Relaxed structures: P63/mmc GaSe(0001) on P63mc BeO(11-20)

5 cells of GaSe(0001) on 3 of BeO(11-20), with [1-100] along [1-101]; the film is strained by +3.7% and −3.8% in the plane and +0.1% along its normal. The learned potential PET-MAD placed the film on the substrate, for up to three pairs of terminations. DFT then relaxed up to 6 Å on each side of the interface, with the rest of the substrate held and the rest of the film rigid, and the same atoms of each slab alone.

The interface (72 Be, 30 Ga, 72 O and 30 Se atoms), relaxed in r2SCAN+rVV10:
204
Lattice="4.3662 4.657 0 -8.7324 4.657 0 0 0 51.84" pbc="T T F"
O -3.793 3.904 6.709
O 0.573 3.904 6.709
O -5.976 5.413 6.708
O -1.61 5.413 6.708
O 2.756 5.413 6.708
O -3.793 8.561 6.709
Be -0.107 0.61 6.889
Be -6.658 4.052 6.889
Be -2.291 4.052 6.889
Be 2.075 4.052 6.889
Be -4.474 5.266 6.889
Be -0.107 5.266 6.889
Be -2.18 1.57 7.972
O 0.538 1.551 8.004
Be -4.364 3.09 7.972
O -1.646 3.109 8.003
Be 0.002 3.09 7.972
O 2.72 3.109 8.003
Be -6.546 6.227 7.972
O -3.828 6.208 8.004
Be -2.18 6.227 7.972
O 0.538 6.208 8.004
Be -4.364 7.746 7.972
O -1.646 7.766 8.003
Be -0.004 0.772 9.377
Be -6.554 3.886 9.378
O -3.833 3.877 9.362
Be -2.188 3.886 9.378
O 0.533 3.877 9.362
Be 2.179 3.886 9.378
O -6.017 5.438 9.361
Be -4.371 5.429 9.377
O -1.651 5.438 9.361
Be -0.004 5.429 9.377
O 2.715 5.438 9.361
O -3.833 8.534 9.362
Be -2.183 1.552 10.699
O 0.533 1.552 10.699
Be -4.366 3.105 10.699
O -1.65 3.105 10.699
Be 0 3.105 10.699
O 2.716 3.105 10.699
Be -6.549 6.209 10.699
O -3.833 6.209 10.699
Be -2.183 6.209 10.699
O 0.533 6.209 10.699
Be -4.366 7.762 10.699
O -1.65 7.762 10.699
Be 0 0.776 12.043
Be -6.549 3.881 12.043
O -3.833 3.881 12.043
Be -2.183 3.881 12.043
O 0.533 3.881 12.043
Be 2.183 3.881 12.043
O -6.016 5.433 12.043
Be -4.366 5.433 12.043
O -1.65 5.433 12.043
Be 0 5.433 12.043
O 2.716 5.433 12.043
O -3.833 8.538 12.043
Be -2.183 1.552 13.388
O 0.533 1.552 13.388
Be -4.366 3.105 13.388
O -1.65 3.105 13.388
Be 0 3.105 13.388
O 2.716 3.105 13.388
Be -6.549 6.209 13.388
O -3.833 6.209 13.388
Be -2.183 6.209 13.388
O 0.533 6.209 13.388
Be -4.366 7.762 13.388
O -1.65 7.762 13.388
Be 0 0.776 14.732
Be -6.549 3.881 14.732
O -3.833 3.881 14.732
Be -2.183 3.881 14.732
O 0.533 3.881 14.732
Be 2.183 3.881 14.732
O -6.016 5.433 14.732
Be -4.366 5.433 14.732
O -1.65 5.433 14.732
Be 0 5.433 14.732
O 2.716 5.433 14.732
O -3.833 8.538 14.732
Be -2.183 1.552 16.076
O 0.533 1.552 16.076
Be -4.366 3.105 16.076
O -1.65 3.105 16.076
Be 0 3.105 16.076
O 2.716 3.105 16.076
Be -6.549 6.209 16.076
O -3.833 6.209 16.076
Be -2.183 6.209 16.076
O 0.533 6.209 16.076
Be -4.366 7.762 16.076
O -1.65 7.762 16.076
Be 0.001 0.777 17.423
Be -6.549 3.88 17.422
O -3.832 3.882 17.42
Be -2.182 3.881 17.422
O 0.534 3.881 17.421
Be 2.183 3.88 17.422
O -6.015 5.433 17.42
Be -4.366 5.435 17.423
O -1.649 5.433 17.422
Be 0 5.434 17.422
O 2.717 5.432 17.42
O -3.832 8.539 17.421
Be -2.185 1.554 18.746
Be -4.368 3.103 18.746
Be -6.551 6.212 18.748
Be -4.368 7.76 18.749
O 0.532 1.548 18.764
O -1.651 3.11 18.762
Be -0.002 3.101 18.75
O 2.715 3.109 18.763
O -3.834 6.206 18.764
Be -2.186 6.213 18.752
O 0.531 6.205 18.761
O -1.651 7.767 18.764
O -3.829 3.881 20.126
O 0.535 3.877 20.129
O -6.013 5.435 20.125
O -1.649 5.438 20.132
O 2.718 5.434 20.127
O -3.833 8.537 20.128
Be 0.003 0.761 20.159
Be -6.547 3.896 20.158
Be -2.177 3.898 20.157
Be 2.184 3.893 20.159
Be -4.362 5.423 20.16
Be 0 5.415 20.155
Be -2.295 1.719 21.239
Be -4.478 2.942 21.236
Be -6.657 6.364 21.249
Be -0.101 2.945 21.264
Be -2.288 6.37 21.27
Be -4.477 7.606 21.254
O 0.57 1.57 21.422
O -1.61 3.081 21.415
O 2.747 3.075 21.421
O -3.798 6.241 21.422
O 0.565 6.233 21.41
O -1.613 7.744 21.42
Se 0.674 3.307 24.325
Se -5.438 5.156 24.301
Se -1.931 6.064 24.336
Se -4.552 8.88 24.311
Se -2.807 2.368 24.39
Ga -4.879 3.03 25.486
Ga -1.355 3.959 25.509
Ga 2.132 4.877 25.488
Ga -7.479 5.82 25.466
Ga -3.994 6.746 25.465
Ga -4.865 3.032 27.917
Ga -1.363 3.963 27.927
Ga 2.13 4.886 27.917
Ga -7.48 5.823 27.907
Ga -3.986 6.751 27.905
Se -2.811 2.363 29.071
Se 0.682 3.294 29.071
Se -5.431 5.157 29.071
Se -1.938 6.088 29.071
Se -4.557 8.883 29.071
Se -4.862 3.047 32.339
Se -1.369 3.979 32.339
Se 2.124 4.91 32.339
Se -7.481 5.842 32.339
Se -3.988 6.773 32.339
Ga -2.812 2.384 33.5
Ga 0.68 3.315 33.5
Ga -5.432 5.178 33.5
Ga -1.939 6.109 33.5
Ga -4.559 8.903 33.5
Ga -2.811 2.383 35.937
Ga 0.682 3.314 35.937
Ga -5.431 5.177 35.937
Ga -1.938 6.109 35.937
Ga -4.558 8.903 35.937
Se -4.859 3.047 37.097
Se -1.367 3.978 37.097
Se 2.126 4.91 37.097
Se -7.479 5.841 37.097
Se -3.986 6.772 37.097
Se -2.809 2.36 40.368
Se 0.684 3.291 40.368
Se -5.429 5.154 40.368
Se -1.936 6.085 40.368
Se -4.556 8.879 40.368
Ga -4.858 3.025 41.527
Ga -1.365 3.956 41.527
Ga 2.128 4.887 41.527
Ga -7.478 5.819 41.527
Ga -3.985 6.75 41.527
Ga -4.86 3.024 43.965
Ga -1.367 3.955 43.965
Ga 2.126 4.886 43.965
Ga -7.479 5.818 43.965
Ga -3.986 6.749 43.965
Se -2.811 2.362 45.126
Se 0.682 3.293 45.126
Se -5.431 5.156 45.126
Se -1.938 6.087 45.126
Se -4.558 8.881 45.126

The strained slab of P63/mmc GaSe(0001) alone (30 Ga and 30 Se atoms), relaxed in r2SCAN+rVV10:
60
Lattice="4.3662 4.657 0 -8.7324 4.657 0 0 0 34.56" pbc="T T F"
Se -2.809 2.366 6.876
Se 0.685 3.297 6.877
Se -5.428 5.161 6.875
Se -1.935 6.09 6.875
Se -4.555 8.886 6.874
Ga -4.858 3.029 8.035
Ga -1.364 3.959 8.037
Ga 2.129 4.891 8.034
Ga -7.477 5.822 8.035
Ga -3.984 6.755 8.036
Ga -4.856 3.03 10.473
Ga -1.363 3.961 10.473
Ga 2.129 4.892 10.473
Ga -7.476 5.823 10.473
Ga -3.983 6.755 10.474
Se -2.807 2.364 11.632
Se 0.686 3.296 11.632
Se -5.427 5.158 11.632
Se -1.934 6.09 11.632
Se -4.554 8.884 11.632
Se -4.858 3.049 14.899
Se -1.365 3.98 14.899
Se 2.128 4.912 14.899
Se -7.478 5.843 14.899
Se -3.985 6.775 14.899
Ga -2.809 2.385 16.061
Ga 0.684 3.317 16.061
Ga -5.429 5.179 16.061
Ga -1.936 6.111 16.061
Ga -4.555 8.905 16.061
Ga -2.808 2.385 18.497
Ga 0.685 3.316 18.497
Ga -5.427 5.179 18.497
Ga -1.934 6.11 18.497
Ga -4.554 8.904 18.497
Se -4.856 3.048 19.657
Se -1.363 3.98 19.657
Se 2.13 4.911 19.657
Se -7.476 5.843 19.657
Se -3.983 6.774 19.657
Se -2.806 2.361 22.929
Se 0.687 3.292 22.929
Se -5.425 5.155 22.929
Se -1.932 6.087 22.929
Se -4.552 8.881 22.929
Ga -4.854 3.026 24.087
Ga -1.361 3.957 24.087
Ga 2.131 4.889 24.087
Ga -7.474 5.82 24.087
Ga -3.981 6.752 24.087
Ga -4.856 3.025 26.526
Ga -1.363 3.957 26.526
Ga 2.13 4.888 26.526
Ga -7.476 5.819 26.526
Ga -3.983 6.751 26.526
Se -2.808 2.363 27.686
Se 0.685 3.295 27.686
Se -5.427 5.157 27.686
Se -1.934 6.089 27.686
Se -4.554 8.883 27.686
